Relaxed point defects in Mg3CdTe4 (P-4m2)

Each is one defect in a periodic cell, named by the atoms that it adds and removes. Nearby atoms may have rearranged, and its site needn't be the most stable one. Unless it was free, the lattice is the bulk crystal's, which may come from another functional.

Sc in place of one Mg atom (Cd6Mg17ScTe24, charge +1), loosely relaxed in r2SCAN+rVV10:
48
Lattice="-9.1421 4.571 0 -9.1421 -9.1421 0 4.571 0 12.8945" pbc="T T T"
Te -9.157 -6.859 1.593
Te -13.711 -2.283 1.59
Te -9.153 -2.28 1.59
Te -4.572 -2.284 1.596
Te -9.148 2.281 1.596
Te -4.569 2.278 1.595
Mg -11.469 -6.866 3.228
Sc -6.862 -6.858 3.224
Mg -11.396 -2.268 3.223
Mg -2.289 -2.279 3.19
Mg -6.861 -2.246 3.16
Mg -6.862 2.24 3.164
Te -16.003 -4.603 4.808
Te -11.437 -4.565 4.774
Te -6.858 -4.542 4.806
Te -11.423 0.014 4.782
Te -6.854 -0.004 4.794
Te -2.283 -0.007 4.788
Cd -9.14 0.003 6.445
Cd -4.568 0.003 6.447
Cd -13.67 -4.568 6.49
Cd -9.196 -4.572 6.48
Cd -4.516 -4.561 6.481
Cd -0.052 -0.007 6.495
Te -9.137 -6.854 8.119
Te -4.581 -6.848 8.117
Te -9.134 -2.283 8.103
Te -4.575 -2.277 8.111
Te 0.012 -2.295 8.119
Te -4.575 2.284 8.11
Mg -6.86 -6.855 9.708
Mg -11.422 -2.286 9.679
Mg -6.856 -2.287 9.692
Mg -2.284 -2.28 9.687
Mg -6.851 2.288 9.705
Mg -2.291 2.283 9.692
Te -11.425 -4.566 11.282
Te -6.854 -4.568 11.3
Te -2.281 -4.575 11.278
Te -6.852 -0.006 11.288
Te -2.285 0.001 11.285
Te 2.286 0.004 11.297
Mg -9.147 -4.612 12.864
Mg -4.56 -4.532 12.86
Mg 0.002 -4.527 12.854
Mg -4.567 0.005 12.877
Mg -0.005 -0.005 12.879
Mg -4.565 4.527 12.86

Sc in place of one Mg atom (Cd6Mg17ScTe24, charge -1), relaxed in r2SCAN+rVV10:
48
Lattice="-9.1421 4.571 0 -9.1421 -9.1421 0 4.571 0 12.8945" pbc="T T T"
Mg -9.193 -4.514 0.003
Mg -9.182 0.032 0.014
Mg -4.516 0.052 0.012
Mg -4.587 -4.547 0.053
Te -9.288 -6.936 1.441
Te -13.525 -2.397 1.487
Te -9.256 -2.23 1.599
Te -4.514 -2.223 1.576
Te -9.157 2.263 1.69
Te -4.526 2.301 1.672
Sc -6.842 -7.067 2.891
Mg -6.879 -2.182 3.032
Mg -11.389 -6.75 3.32
Mg -2.321 -2.405 3.305
Mg -6.839 2.242 3.253
Mg -11.409 -2.28 3.418
Te -6.854 -4.704 4.049
Te -15.916 -4.593 4.85
Te -6.942 -0.05 4.831
Te -2.285 -0.005 4.75
Te -11.033 -4.562 4.96
Te -11.812 -0.011 4.963
Cd -13.437 -4.58 6.379
Cd -9.394 -0.024 6.356
Cd -4.574 -0.002 6.425
Cd -0.031 -0.021 6.453
Cd -8.233 -4.53 6.89
Cd -5.499 -4.546 6.885
Te -4.499 -6.951 8.125
Te -0.022 -2.327 8.072
Te -4.58 2.289 8.073
Te -9.197 -6.949 8.156
Te -4.502 -2.162 8.2
Te -9.202 -2.15 8.199
Mg -6.83 -6.92 9.592
Mg -6.88 2.26 9.632
Mg -2.239 -2.25 9.748
Mg -6.856 -2.201 9.661
Mg -2.328 2.235 9.698
Mg -11.445 -2.282 9.773
Te -6.817 -4.593 11.172
Te 2.267 -0.038 11.241
Te -11.425 -4.626 11.325
Te -6.884 0.051 11.326
Te -2.307 -4.544 11.363
Te -2.28 0.014 11.385
Mg -9.06 -4.687 12.795
Mg -4.626 4.433 12.836

Sc in place of one Mg atom (Cd6Mg17ScTe24, charge -3), loosely relaxed in r2SCAN+rVV10:
48
Lattice="-9.1421 4.571 0 -9.1421 -9.1421 0 4.571 0 12.8945" pbc="T T T"
Mg -4.511 -4.463 0.019
Mg -9.215 -4.53 0.068
Mg -4.512 0.083 0.078
Te -9.28 -6.917 1.541
Te -13.469 -2.293 1.473
Te -9.173 2.317 1.467
Te -9.186 -2.207 1.606
Te -4.391 -2.213 1.617
Te -4.698 2.339 1.718
Sc -6.764 -6.905 2.931
Mg -6.772 -2.209 3.04
Mg -11.527 -6.713 3.312
Mg -2.086 -2.291 3.413
Mg -11.356 -2.207 3.429
Mg -7.125 2.362 3.418
Te -6.814 -4.607 4.286
Te -15.651 -4.345 4.778
Te -6.924 -0.095 4.819
Te -2.402 0.139 4.783
Te -10.985 -4.524 4.927
Te -11.768 0.023 4.956
Cd 0.056 -1.482 5.392
Cd -13.34 -4.52 6.418
Cd -9.356 0.024 6.372
Cd -4.618 0.073 6.444
Cd -8.517 -4.754 7.053
Cd -5.8 -4.532 7.211
Te -9.25 -7.302 7.973
Te -4.563 2.356 8.131
Te -4.482 -6.919 8.193
Te -0.018 -2.367 8.237
Te -9.241 -2.192 8.188
Te -4.506 -2.138 8.203
Mg -6.979 -6.83 9.439
Mg -6.884 -2.283 9.624
Mg -2.201 2.259 9.636
Mg -6.866 2.327 9.692
Mg -11.431 -2.221 9.809
Mg -2.251 -2.248 9.782
Te -6.841 -4.612 11.238
Te 2.232 0.084 11.237
Te -11.388 -4.587 11.301
Te -6.85 0.014 11.264
Te -2.321 -4.519 11.445
Te -2.242 0.04 11.382
Mg -4.588 0.017 12.847
Mg -4.624 4.551 12.759
Mg -9.091 -4.654 12.872

Sc in place of one Mg atom (Cd6Mg17ScTe24, charge -2, atomic moments summing to 0.6 μB), relaxed in r2SCAN+rVV10:
48
Lattice="-9.1421 4.571 0 -9.1421 -9.1421 0 4.571 0 12.8945" pbc="T T T"
Mg -9.095 -9.077 0.026
Mg -9.168 -4.511 0.115
Mg -9.16 0.009 0.058
Mg -4.564 0.015 0.064
Te -13.566 -2.239 1.259
Te -9.107 2.338 1.597
Te -4.523 2.319 1.641
Te -9.034 -6.835 1.661
Te -4.583 -2.258 1.669
Te -9.289 -2.221 1.697
Mg -11.337 -6.817 3.247
Mg -6.953 -2.222 3.223
Mg -2.235 -2.24 3.241
Mg -6.84 2.324 3.244
Sc -6.48 -6.746 3.264
Mg -11.694 -2.147 3.37
Te -11.464 -4.564 4.824
Te -7.029 -4.416 4.817
Te -2.262 0.049 4.823
Te -6.773 0.05 4.817
Te -16.028 -4.591 4.859
Te -11.323 0.181 4.903
Cd -4.604 -6.085 5.348
Cd -13.732 -4.654 6.52
Cd -9.2 -4.449 6.528
Cd -4.524 -0.179 6.548
Cd -0.001 -0.001 6.53
Cd -9.052 0.083 6.483
Te -4.57 -2.526 7.997
Te -4.538 -6.907 8.165
Te -9.132 -6.813 8.155
Te 0.001 -2.25 8.24
Te -9.114 -2.165 8.223
Te -4.543 2.177 8.153
Mg -6.814 -6.845 9.684
Mg -11.428 -2.213 9.73
Mg -6.722 -2.24 9.661
Mg -2.424 -2.242 9.654
Mg -2.27 2.265 9.728
Mg -6.81 2.357 9.727
Te -11.417 -4.561 11.275
Te -6.792 -4.563 11.278
Te -2.357 -4.49 11.335
Te -6.814 0.063 11.281
Te -2.284 -0.002 11.361
Te 2.298 0.051 11.363
Mg -9.103 -4.634 12.806
Mg -0.002 -4.419 12.797

Sc in place of one Mg atom (Cd6Mg17ScTe24, atomic moments summing to 0.7 μB), relaxed in r2SCAN+rVV10:
48
Lattice="-9.1421 4.571 0 -9.1421 -9.1421 0 4.571 0 12.8945" pbc="T T T"
Mg -9.124 0.003 0.014
Mg -4.562 -0.006 0.013
Te -9.261 -6.853 1.539
Te -13.57 -2.29 1.534
Te -9.099 -2.28 1.612
Te -4.553 -2.286 1.617
Te -9.132 2.283 1.616
Te -4.582 2.277 1.611
Sc -6.842 -6.849 3.107
Mg -11.47 -6.855 3.242
Mg -11.356 -2.288 3.232
Mg -6.827 -2.273 3.228
Mg -2.271 -2.282 3.214
Mg -6.855 2.275 3.225
Te -15.989 -4.594 4.808
Te -11.409 -4.57 4.818
Te -6.852 -4.543 4.818
Te -11.419 0.004 4.801
Te -6.841 0.001 4.812
Te -2.266 -0.005 4.81
Cd -13.708 -4.578 6.469
Cd -9.123 -4.562 6.491
Cd -4.561 -4.57 6.47
Cd -9.134 0.004 6.455
Cd -4.555 -0.004 6.462
Cd 0.016 -0.002 6.479
Te -9.126 -6.859 8.135
Te -4.554 -6.859 8.125
Te -9.137 -2.267 8.134
Te -4.558 -2.285 8.127
Te 0.012 -2.292 8.127
Te -4.549 2.277 8.126
Mg -6.837 -6.866 9.7
Mg -11.42 -2.282 9.711
Mg -6.848 -2.276 9.698
Mg -2.275 -2.284 9.707
Mg -6.839 2.286 9.692
Mg -2.271 2.281 9.709
Te -11.416 -4.572 11.306
Te -6.841 -4.571 11.274
Te -2.27 -4.568 11.311
Te -6.823 0.007 11.293
Te -2.273 -0.002 11.307
Te 2.285 -0.008 11.295
Mg -9.113 -4.61 12.874
Mg -4.573 -4.536 12.879
Mg -9.107 0.034 12.876
Mg -4.574 4.537 12.879

Sc in place of one Mg atom (Cd6Mg17ScTe24, charge +1), relaxed in HSE06:
48
Lattice="-9.1421 4.571 0 -9.1421 -9.1421 0 4.571 0 12.8945" pbc="T T T"
Te -9.137 -6.858 1.602
Te -13.73 -2.284 1.601
Te -9.154 -2.284 1.589
Te -4.573 -2.286 1.593
Te -9.148 2.283 1.593
Te -4.568 2.28 1.592
Mg -11.463 -6.865 3.216
Sc -6.862 -6.855 3.215
Mg -11.402 -2.272 3.211
Mg -6.861 -2.252 3.153
Mg -2.289 -2.281 3.18
Mg -6.861 2.25 3.155
Te -16.003 -4.58 4.781
Te -11.433 -4.568 4.765
Te -6.859 -4.562 4.783
Te -11.424 0.01 4.771
Te -6.854 -0.002 4.777
Te -2.283 -0.005 4.775
Cd -9.141 0.003 6.442
Cd -4.569 0.002 6.443
Cd -13.674 -4.566 6.482
Cd -9.192 -4.574 6.475
Cd -4.519 -4.563 6.475
Cd -0.049 -0.004 6.486
Te -9.137 -6.854 8.126
Te -4.579 -6.849 8.122
Te -9.137 -2.284 8.112
Te -4.573 -2.28 8.119
Te 0.008 -2.292 8.124
Te -4.571 2.286 8.116
Mg -6.857 -6.855 9.716
Mg -11.423 -2.285 9.691
Mg -6.857 -2.289 9.702
Mg -2.284 -2.28 9.7
Mg -6.851 2.289 9.712
Mg -2.289 2.283 9.704
Te -11.425 -4.565 11.29
Te -6.855 -4.57 11.309
Te -2.283 -4.576 11.289
Te -6.854 -0.006 11.296
Te -2.285 0 11.294
Te 2.289 0.005 11.305
Mg -9.149 -4.608 12.869
Mg -4.56 -4.536 12.866
Mg -0.001 -4.531 12.86
Mg -4.568 0.004 12.88
Mg -0.004 -0.006 12.883
Mg -4.563 4.531 12.865

Sc in place of one Mg atom (Cd6Mg17ScTe24, atomic moments summing to 0.7 μB), relaxed in HSE06:
48
Lattice="-9.1421 4.571 0 -9.1421 -9.1421 0 4.571 0 12.8945" pbc="T T T"
Mg -9.14 0.004 -0.001
Mg -4.566 -0.005 0
Te -9.231 -6.847 1.532
Te -13.635 -2.302 1.533
Te -9.127 -2.283 1.587
Te -4.568 -2.289 1.593
Te -9.15 2.289 1.591
Te -4.592 2.282 1.587
Mg -11.461 -6.855 3.188
Sc -6.86 -6.853 3.184
Mg -11.402 -2.285 3.187
Mg -6.851 -2.264 3.186
Mg -2.288 -2.281 3.188
Mg -6.869 2.27 3.187
Te -15.981 -4.639 4.832
Te -11.425 -4.57 4.776
Te -6.866 -4.498 4.832
Te -11.429 0.003 4.771
Te -6.854 0.002 4.786
Te -2.278 0.002 4.776
Cd -9.147 0 6.439
Cd -4.563 -0.001 6.441
Cd -13.69 -4.599 6.472
Cd -4.549 -4.559 6.464
Cd -9.16 -4.549 6.47
Cd -0.012 -0.015 6.467
Te -9.142 -6.857 8.115
Te -4.557 -6.859 8.113
Te -9.158 -2.266 8.133
Te -4.561 -2.277 8.128
Te -0.007 -2.298 8.13
Te -4.55 2.264 8.138
Mg -6.849 -6.864 9.68
Mg -11.434 -2.28 9.716
Mg -6.86 -2.275 9.688
Mg -2.285 -2.284 9.719
Mg -6.851 2.283 9.691
Mg -2.27 2.279 9.715
Te -11.429 -4.573 11.299
Te -6.855 -4.573 11.255
Te -2.283 -4.567 11.309
Te -6.842 0.004 11.289
Te -2.28 -0.002 11.311
Te 2.275 -0.004 11.28
Mg -9.123 -4.594 12.859
Mg -4.591 -4.551 12.864
Mg -9.123 0.011 12.875
Mg -4.587 4.557 12.869

Sc in place of one Mg atom (Cd6Mg17ScTe24, charge -1), loosely relaxed in HSE06:
48
Lattice="-9.1421 4.571 0 -9.1421 -9.1421 0 4.571 0 12.8945" pbc="T T T"
Mg -9.188 -4.516 0.008
Mg -9.184 0.031 0.017
Mg -4.516 0.052 0.014
Mg -4.587 -4.55 0.054
Te -9.258 -6.931 1.457
Te -13.555 -2.392 1.501
Te -9.256 -2.234 1.595
Te -4.514 -2.226 1.574
Te -9.156 2.267 1.683
Te -4.529 2.303 1.666
Sc -6.841 -7.059 2.89
Mg -6.88 -2.193 3.019
Mg -6.841 2.245 3.242
Mg -11.388 -6.752 3.304
Mg -2.319 -2.4 3.293
Mg -11.415 -2.282 3.401
Te -6.858 -4.72 4.031
Te -2.284 -0.001 4.74
Te -15.917 -4.575 4.814
Te -6.938 -0.052 4.811
Te -11.055 -4.563 4.938
Te -11.792 -0.013 4.939
Cd -13.446 -4.574 6.378
Cd -9.387 -0.025 6.36
Cd -4.575 -0.002 6.425
Cd -0.024 -0.02 6.444
Cd -5.492 -4.552 6.897
Cd -8.24 -4.537 6.902
Te -4.497 -6.956 8.139
Te -0.022 -2.321 8.078
Te -4.578 2.294 8.08
Te -9.198 -6.958 8.164
Te -9.205 -2.153 8.208
Te -4.5 -2.162 8.21
Mg -6.831 -6.916 9.598
Mg -6.88 2.26 9.639
Mg -6.857 -2.209 9.663
Mg -2.329 2.234 9.708
Mg -11.445 -2.283 9.786
Mg -2.235 -2.251 9.76
Te -6.816 -4.593 11.185
Te 2.268 -0.036 11.246
Te -11.425 -4.627 11.335
Te -6.885 0.045 11.328
Te -2.306 -4.545 11.373
Te -2.28 0.015 11.394
Mg -9.062 -4.679 12.801
Mg -4.624 4.441 12.84

Sc in place of one Mg atom (Cd6Mg17ScTe24, charge -3), loosely relaxed in HSE06:
48
Lattice="-9.1421 4.571 0 -9.1421 -9.1421 0 4.571 0 12.8945" pbc="T T T"
Mg -4.512 -4.468 0.023
Mg -9.217 -4.528 0.064
Mg -4.512 0.09 0.075
Te -9.247 -6.906 1.549
Te -13.499 -2.299 1.483
Te -9.17 2.321 1.468
Te -9.188 -2.213 1.602
Te -4.39 -2.21 1.605
Te -4.694 2.346 1.712
Sc -6.759 -6.895 2.929
Mg -6.772 -2.216 3.024
Mg -11.519 -6.711 3.294
Mg -2.087 -2.294 3.399
Mg -11.36 -2.211 3.412
Mg -7.127 2.362 3.414
Te -6.81 -4.624 4.262
Te -15.637 -4.332 4.735
Te -6.926 -0.091 4.803
Te -2.411 0.135 4.756
Te -10.99 -4.523 4.909
Te -11.744 0.019 4.929
Cd 0.055 -1.468 5.401
Cd -13.341 -4.511 6.414
Cd -9.352 0.017 6.372
Cd -4.62 0.067 6.443
Cd -8.531 -4.753 7.064
Cd -5.796 -4.537 7.211
Te -9.253 -7.288 7.997
Te -4.558 2.358 8.137
Te -4.489 -6.924 8.213
Te -9.243 -2.193 8.199
Te -4.512 -2.138 8.22
Te -0.02 -2.382 8.253
Mg -6.984 -6.83 9.449
Mg -6.889 -2.287 9.631
Mg -2.203 2.26 9.649
Mg -6.863 2.327 9.703
Mg -2.253 -2.25 9.798
Mg -11.43 -2.223 9.822
Te -6.842 -4.614 11.243
Te 2.237 0.087 11.243
Te -11.392 -4.588 11.308
Te -6.849 0.01 11.271
Te -2.246 0.043 11.388
Te -2.32 -4.524 11.455
Mg -4.621 4.555 12.767
Mg -9.094 -4.653 12.869
Mg -4.59 0.02 12.855

Sc in place of one Mg atom (Cd6Mg17ScTe24, charge -2, atomic moments summing to 0.7 μB), relaxed in HSE06:
48
Lattice="-9.1421 4.571 0 -9.1421 -9.1421 0 4.571 0 12.8945" pbc="T T T"
Mg -9.1 -9.072 0.026
Mg -9.167 -4.51 0.108
Mg -9.161 0.008 0.058
Mg -4.565 0.015 0.066
Te -13.58 -2.253 1.271
Te -9.046 -6.829 1.65
Te -9.106 2.342 1.585
Te -4.531 2.323 1.638
Te -4.58 -2.261 1.661
Te -9.288 -2.224 1.688
Mg -11.34 -6.813 3.236
Mg -6.956 -2.222 3.211
Mg -2.23 -2.234 3.229
Mg -6.846 2.318 3.24
Sc -6.522 -6.736 3.272
Mg -11.708 -2.144 3.359
Te -11.465 -4.56 4.817
Te -7.02 -4.393 4.828
Te -6.769 0.044 4.81
Te -2.263 0.051 4.816
Te -16.006 -4.603 4.857
Te -11.301 0.185 4.876
Cd -4.606 -6.075 5.351
Cd -13.726 -4.655 6.521
Cd -9.205 -4.464 6.509
Cd -4.526 -0.175 6.548
Cd 0.004 0.007 6.508
Cd -9.048 0.088 6.481
Te -4.565 -2.508 8.02
Te -4.534 -6.929 8.188
Te -9.135 -6.818 8.165
Te -9.117 -2.189 8.217
Te 0.002 -2.227 8.241
Te -4.541 2.182 8.164
Mg -6.812 -6.849 9.696
Mg -11.425 -2.221 9.748
Mg -6.724 -2.24 9.665
Mg -2.42 -2.24 9.668
Mg -2.275 2.265 9.738
Mg -6.808 2.354 9.735
Te -11.417 -4.569 11.285
Te -6.791 -4.56 11.273
Te -2.343 -4.49 11.342
Te -6.815 0.061 11.282
Te -2.282 0.001 11.366
Te 2.294 0.043 11.365
Mg -9.096 -4.626 12.803
Mg 0.006 -4.44 12.809

P in place of one Te atom (Cd6Mg18PTe23, charge +1), relaxed in r2SCAN+rVV10:
48
Lattice="-9.1421 4.571 0 -9.1421 -9.1421 0 4.571 0 12.8945" pbc="T T T"
Mg -18.065 -4.603 0.046
Mg -9.318 -0.018 0.101
Mg -4.567 -0.001 0.054
Te -13.704 -2.292 1.478
Te -9.067 -6.827 1.558
Te -9.201 -2.362 1.613
Te -4.557 -2.324 1.594
Te -4.596 2.338 1.569
Te -9.153 2.276 1.66
Mg -11.412 -6.853 3.05
Mg -6.788 -6.832 3.116
Mg -6.851 -2.292 3.119
Mg -11.508 -2.319 3.151
Mg -2.292 -2.25 3.198
Mg -6.857 2.298 3.178
Te -15.928 -4.528 4.71
Te -2.359 0.068 4.708
Te -11.505 -4.618 4.757
Te -6.762 -4.572 4.773
Te -11.517 -0.008 4.763
Te -6.777 -0.005 4.76
Cd -9.146 -4.173 6.079
Cd -9.145 -0.387 6.093
Cd 0.001 0.587 6.064
Cd -13.746 -4.595 6.508
Cd -4.537 0.038 6.509
Cd -4.563 -4.579 6.577
Te -4.677 -6.894 8.142
Te -9.159 -2.288 8.136
Te -4.495 -2.253 8.136
Te -4.532 2.285 8.174
Te 0.039 -1.368 8.423
P -0.014 1.227 8.491
Mg -7.029 -7.127 9.666
Mg -11.53 -2.34 9.694
Mg -6.79 -2.312 9.685
Mg -2.158 1.997 9.656
Mg -2.284 -2.141 9.84
Mg -6.766 2.444 9.846
Te -11.349 -4.701 11.14
Te -6.879 -4.681 11.132
Te -2.294 -4.57 11.206
Te -6.907 0.013 11.217
Te -2.41 -0.007 11.561
Te 2.419 0.017 11.563
Mg -9.115 -4.586 12.779
Mg -4.61 -4.591 12.783
Mg -0.031 -4.556 12.824

P in place of one Te atom (Cd6Mg18PTe23, charge +3), loosely relaxed in r2SCAN+rVV10:
48
Lattice="-9.1421 4.571 0 -9.1421 -9.1421 0 4.571 0 12.8945" pbc="T T T"
Mg -8.822 4.361 0.017
Mg -9.432 -0.123 0.161
Mg -4.9 0.035 0.277
Te -9.251 -6.983 1.369
Te -13.774 -2.288 1.465
Te -9.212 -2.445 1.627
Te -4.603 -2.328 1.624
Te -9.224 2.207 1.642
Te -4.656 2.408 1.611
Mg -6.936 -6.908 2.992
Mg -11.466 -6.901 3.062
Mg -11.557 -2.351 3.109
Mg -6.886 -2.386 3.167
Mg -2.331 -2.262 3.213
Mg -6.93 2.257 3.185
Te -6.81 -4.701 4.747
Te -15.981 -4.557 4.682
Te -11.479 -4.637 4.702
Te -11.535 -0.039 4.71
Te -6.793 -0.047 4.735
Te -2.321 0.034 4.736
Cd -9.175 -0.483 6.018
Cd -9.152 -4.152 6.064
Cd 0.016 0.568 6.088
Cd -13.741 -4.48 6.365
Cd -4.56 -0.007 6.445
Cd -4.573 -4.588 6.502
Te -4.271 2.336 7.957
Te -4.618 -6.885 8.111
Te -9.096 -2.293 8.122
Te -4.366 -2.26 8.091
P 0.101 1.348 8.477
Te 0.537 -0.97 9.288
Mg -6.933 -6.858 9.591
Mg -11.464 -2.294 9.634
Mg -6.7 -2.264 9.606
Mg -2.069 2.061 9.629
Mg -6.091 2.251 9.907
Mg -2.403 -2.134 10.052
Te -11.37 -4.675 11.069
Te -6.904 -4.569 11.141
Te -2.298 -4.589 11.231
Te -6.95 0.028 11.205
Te 2.064 0.038 11.514
Te -2.569 0.121 11.551
Mg -9.161 -4.554 12.764
Mg -4.638 -4.618 12.764
Mg -0.066 -4.541 12.859

P in place of one Te atom (Cd6Mg18PTe23, charge +2, atomic moments summing to 0.5 μB), relaxed in r2SCAN+rVV10:
48
Lattice="-9.1421 4.571 0 -9.1421 -9.1421 0 4.571 0 12.8945" pbc="T T T"
Mg -18.074 -4.603 0.028
Mg -9.328 -0.032 0.114
Mg -4.585 -0.003 0.103
Te -9.083 -6.839 1.539
Te -13.708 -2.296 1.473
Te -9.198 -2.37 1.605
Te -4.552 -2.322 1.609
Te -9.145 2.283 1.639
Te -4.593 2.347 1.582
Mg -11.403 -6.851 3.049
Mg -6.803 -6.827 3.086
Mg -11.507 -2.31 3.137
Mg -6.857 -2.298 3.116
Mg -2.275 -2.253 3.186
Mg -6.863 2.295 3.166
Te -11.484 -4.613 4.734
Te -15.909 -4.521 4.717
Te -11.505 0.001 4.748
Te -6.791 -0.001 4.74
Te -2.343 0.068 4.727
Te -6.769 -4.583 4.756
Cd -9.137 -4.128 6.062
Cd -9.147 -0.436 6.072
Cd 0.026 0.46 6.055
Cd -13.697 -4.562 6.479
Cd -4.561 -4.585 6.53
Cd -4.564 0.016 6.476
Te -4.654 -6.882 8.12
Te -9.162 -2.286 8.146
Te -4.53 -2.261 8.101
Te -4.51 2.288 8.107
P -0.023 1.204 8.543
Te 0.034 -1.27 8.661
Mg -6.961 -7.087 9.649
Mg -11.524 -2.333 9.693
Mg -6.802 -2.312 9.683
Mg -2.215 2.026 9.664
Mg -2.433 -2.17 9.88
Mg -6.611 2.413 9.876
Te -11.357 -4.698 11.132
Te -6.887 -4.679 11.128
Te -2.291 -4.577 11.221
Te -6.91 0.014 11.218
Te -2.408 0.008 11.567
Te 2.378 0.031 11.555
Mg -9.121 -4.585 12.778
Mg -4.62 -4.594 12.782
Mg -0.03 -4.552 12.843

Al in place of one Mg atom (AlCd6Mg17Te24, charge -1), relaxed in r2SCAN+rVV10:
48
Lattice="-9.1421 4.571 0 -9.1421 -9.1421 0 4.571 0 12.8945" pbc="T T T"
Mg -9.163 -4.548 0.019
Mg -4.601 -4.536 0.028
Mg -9.156 -0.017 0.013
Mg -4.534 0.003 0.01
Mg -18.174 -4.545 0.078
Mg -13.837 -4.528 0.079
Te -9.167 -2.273 1.635
Te -4.604 -2.259 1.629
Te -9.186 2.244 1.613
Te -4.5 2.266 1.617
Te -9.097 -6.789 1.666
Te -13.758 -2.198 1.678
Al -15.993 -3.817 2.148
Mg -11.386 -6.849 3.241
Mg -11.455 -2.275 3.239
Mg -2.311 -2.303 3.212
Mg -6.843 2.36 3.154
Mg -6.882 -2.361 3.292
Te -6.858 -4.745 4.634
Te -6.854 0.027 4.749
Te -11.407 -4.559 4.831
Te -15.966 -4.545 4.844
Te -11.444 0.015 4.836
Te -2.276 -0.009 4.809
Cd -8.995 -4.526 6.365
Cd -4.721 -4.512 6.36
Cd -9.117 0.03 6.435
Cd -4.595 0.011 6.439
Cd -13.677 -4.521 6.501
Cd 0.012 0.033 6.467
Te -9.114 -6.81 8.112
Te -4.601 -6.775 8.118
Te -9.118 -2.264 8.094
Te -4.58 -2.27 8.122
Te 0.015 -2.261 8.137
Te -4.564 2.291 8.124
Mg -11.43 -2.221 9.636
Mg -6.858 -6.837 9.741
Mg -6.863 -2.289 9.719
Mg -2.289 -2.254 9.699
Mg -6.841 2.312 9.728
Mg -2.26 2.301 9.677
Te -11.44 -4.516 11.185
Te -2.302 -4.541 11.298
Te -6.879 0.006 11.313
Te -2.276 0.026 11.314
Te 2.346 0.011 11.34
Te -6.916 -4.555 11.356

Al in place of one Mg atom (AlCd12Mg35Te48, charge +1), relaxed in r2SCAN+rVV10:
96
Lattice="-9.1421 0 12.8945 -4.571 9.1421 -12.8945 -4.571 -9.1421 -12.8945" pbc="T T T"
Te -11.423 -0.011 -21.009
Cd -9.171 0.02 -19.329
Te -9.125 -2.274 -17.69
Te -9.132 2.283 -17.66
Mg -11.421 -2.274 -16.089
Mg -6.851 -2.293 -16.076
Mg -11.431 2.283 -16.081
Mg -6.854 2.284 -16.06
Te -6.831 -4.587 -14.47
Te -15.999 -0.003 -14.513
Te -11.445 0.01 -14.468
Te -6.856 -0.009 -14.481
Te -6.856 4.576 -14.482
Mg -9.137 -4.573 -12.895
Mg -13.743 -0.036 -12.899
Mg -9.144 -0.003 -12.887
Mg -9.143 4.569 -12.887
Te -9.097 -6.859 -11.293
Te -13.71 -2.294 -11.292
Te -9.142 -2.29 -11.296
Te -4.573 -2.283 -11.286
Te -9.183 2.283 -11.288
Te -4.576 2.284 -11.279
Te -4.574 6.852 -11.287
Te -4.449 -6.858 -11.217
Te -13.832 2.283 -11.222
Mg -6.847 -6.857 -9.658
Mg -15.997 -2.282 -9.727
Mg -11.42 -2.299 -9.698
Mg -6.865 -2.271 -9.696
Al -15.996 2.284 -9.681
Mg -11.436 2.284 -9.658
Mg -6.876 2.285 -9.698
Mg -6.866 6.84 -9.696
Te -15.998 0.11 -8.17
Te -11.42 -4.577 -8.113
Te -6.853 -4.562 -8.114
Te -11.424 -0.01 -8.113
Te -6.858 0.004 -8.107
Te -11.423 4.579 -8.112
Te -6.859 4.565 -8.107
Cd -13.709 -4.577 -6.459
Cd -9.144 -4.57 -6.442
Cd -4.603 -4.596 -6.432
Cd -13.679 0.023 -6.436
Cd -9.136 0 -6.435
Cd -4.574 0.001 -6.445
Cd -13.678 4.543 -6.436
Cd -9.136 4.567 -6.435
Cd -4.575 4.565 -6.446
Cd -9.143 9.137 -6.442
Te -13.715 -6.859 -4.794
Te -9.128 -6.859 -4.787
Te -13.732 -2.277 -4.808
Te -9.137 -2.288 -4.779
Te -4.554 -2.302 -4.795
Te -13.72 2.283 -4.767
Te -9.145 2.283 -4.777
Te -4.567 2.283 -4.782
Te -13.733 6.843 -4.808
Te -9.137 6.856 -4.779
Mg -11.424 -6.859 -3.221
Mg -11.435 -2.272 -3.214
Mg -6.85 -2.302 -3.194
Mg -2.28 -2.281 -3.181
Mg -11.42 2.283 -3.183
Mg -6.854 2.283 -3.194
Mg -2.28 2.284 -3.199
Mg -11.436 6.84 -3.214
Te -11.428 -4.573 -1.619
Te -6.873 -4.588 -1.572
Te -11.428 -0.007 -1.594
Te -6.847 -0.011 -1.604
Te -2.26 0.013 -1.576
Te -11.428 4.573 -1.595
Te -6.847 4.576 -1.605
Mg -13.679 -4.54 0
Mg -9.172 -4.541 -0.004
Mg -13.708 0.009 0.006
Mg -9.135 0.006 -0.006
Mg -4.566 -0.003 0
Mg -13.708 4.559 0.006
Mg -9.135 4.559 -0.007
Mg -13.68 9.109 0
Te -9.139 -2.284 1.603
Te -4.571 -2.286 1.598
Te -9.136 2.283 1.605
Mg -11.426 -2.294 3.169
Mg -6.849 -2.274 3.196
Mg -11.425 2.283 3.202
Mg -6.836 2.285 3.187
Te -11.427 -4.686 4.726
Te -11.43 -0.029 4.78
Te -6.848 0.004 4.781
Te -11.431 4.596 4.78
Cd -9.137 0.001 6.436
